Relaxed crystal structures

PrPdSi3 (I4mm), relaxed in r2SCAN:
{"group": "I4mm", "cell": {"a": 4.332, "c": 9.647}, "sites": [["Pr", "2a", 0, 0, 0], ["Pd", "2a", 0, 0, 0.3545], ["Si", "2a", 0, 0, 0.6055], ["Si", "4b", 0, 0.5, 0.2401]]}

SrNiSi3 (I4mm), relaxed in r2SCAN:
{"group": "I4mm", "cell": {"a": 4.175, "c": 9.765}, "sites": [["Sr", "2a", 0, 0, 0], ["Ni", "2a", 0, 0, 0.3543], ["Si", "2a", 0, 0, 0.5969], ["Si", "4b", 0, 0.5, 0.2492]]}

YNiSi3 (Cmmm), relaxed in r2SCAN:
{"group": "Cmmm", "cell": {"a": 3.928, "b": 20.924, "c": 3.954}, "sites": [["Y", "4j", 0, 0.3311, 0.5], ["Ni", "4i", 0, 0.1097, 0], ["Si", "4i", 0, 0.2176, 0], ["Si", "4i", 0, 0.4438, 0], ["Si", "4j", 0, 0.0562, 0.5]]}

SrAlSi3 (I4mm), relaxed in r2SCAN:
{"group": "I4mm", "cell": {"a": 4.651, "c": 9.386}, "sites": [["Sr", "2a", 0, 0, 0], ["Al", "2a", 0, 0, 0.3663], ["Si", "2a", 0, 0, 0.6401], ["Si", "4b", 0, 0.5, 0.2466]]}

SrAlSi3 (I4mm), relaxed in PBEsol:
{"group": "I4mm", "cell": {"a": 4.621, "c": 9.306}, "sites": [["Sr", "2a", 0, 0, 0], ["Al", "2a", 0, 0, 0.3676], ["Si", "2a", 0, 0, 0.6408], ["Si", "4b", 0, 0.5, 0.2466]]}

SrMgSi3 (I4mm), relaxed in PBEsol:
{"group": "I4mm", "cell": {"a": 4.553, "c": 10.086}, "sites": [["Sr", "2a", 0, 0, 0], ["Mg", "2a", 0, 0, 0.3756], ["Si", "2a", 0, 0, 0.637], ["Si", "4b", 0, 0.5, 0.2382]]}

NaAlSi3 (I4mm), relaxed in PBEsol:
{"group": "I4mm", "cell": {"a": 4.427, "c": 9.716}, "sites": [["Na", "2a", 0, 0, 0], ["Al", "2a", 0, 0, 0.3756], ["Si", "2a", 0, 0, 0.6307], ["Si", "4b", 0, 0.5, 0.2451]]}

SrLaSi3 (Cmcm), relaxed in r2SCAN:
{"group": "Cmcm", "cell": {"a": 4.686, "b": 25.284, "c": 4.044}, "sites": [["Sr", "4c", 0, 0.4297, 0.25], ["La", "4c", 0, 0.702, 0.25], ["Si", "4c", 0, 0.0235, 0.25], ["Si", "4c", 0, 0.1188, 0.25], ["Si", "4c", 0, 0.8273, 0.25]]}

YAlSi3 (Imma), relaxed in PBEsol:
{"group": "Imma", "cell": {"a": 4.011, "b": 6.162, "c": 13.723}, "sites": [["Y", "4e", 0, 0.25, 0.1317], ["Al", "4e", 0, 0.25, 0.9086], ["Si", "4b", 0, 0, 0.5], ["Si", "8h", 0, 0.9424, 0.3072]]}

BaAlSi3 (I4mm), relaxed in r2SCAN:
{"group": "I4mm", "cell": {"a": 4.708, "c": 9.681}, "sites": [["Ba", "2a", 0, 0, 0], ["Al", "2a", 0, 0, 0.3641], ["Si", "2a", 0, 0, 0.6399], ["Si", "4b", 0, 0.5, 0.2463]]}

CaAlSi3 (P3m1), relaxed in r2SCAN:
{"group": "P3m1", "cell": {"a": 4.201, "c": 6.71}, "sites": [["Ca", "1a", 0, 0, 0], ["Al", "1b", "1/3", "2/3", 0.6462], ["Si", "1b", "1/3", "2/3", 0.2747], ["Si", "1c", "2/3", "1/3", 0.3622], ["Si", "1c", "2/3", "1/3", 0.7232]]}

LaPdSi3 (I4mm), relaxed in r2SCAN:
{"group": "I4mm", "cell": {"a": 4.355, "c": 9.697}, "sites": [["La", "2a", 0, 0, 0], ["Pd", "2a", 0, 0, 0.3514], ["Si", "2a", 0, 0, 0.6036], ["Si", "4b", 0, 0.5, 0.2389]]}
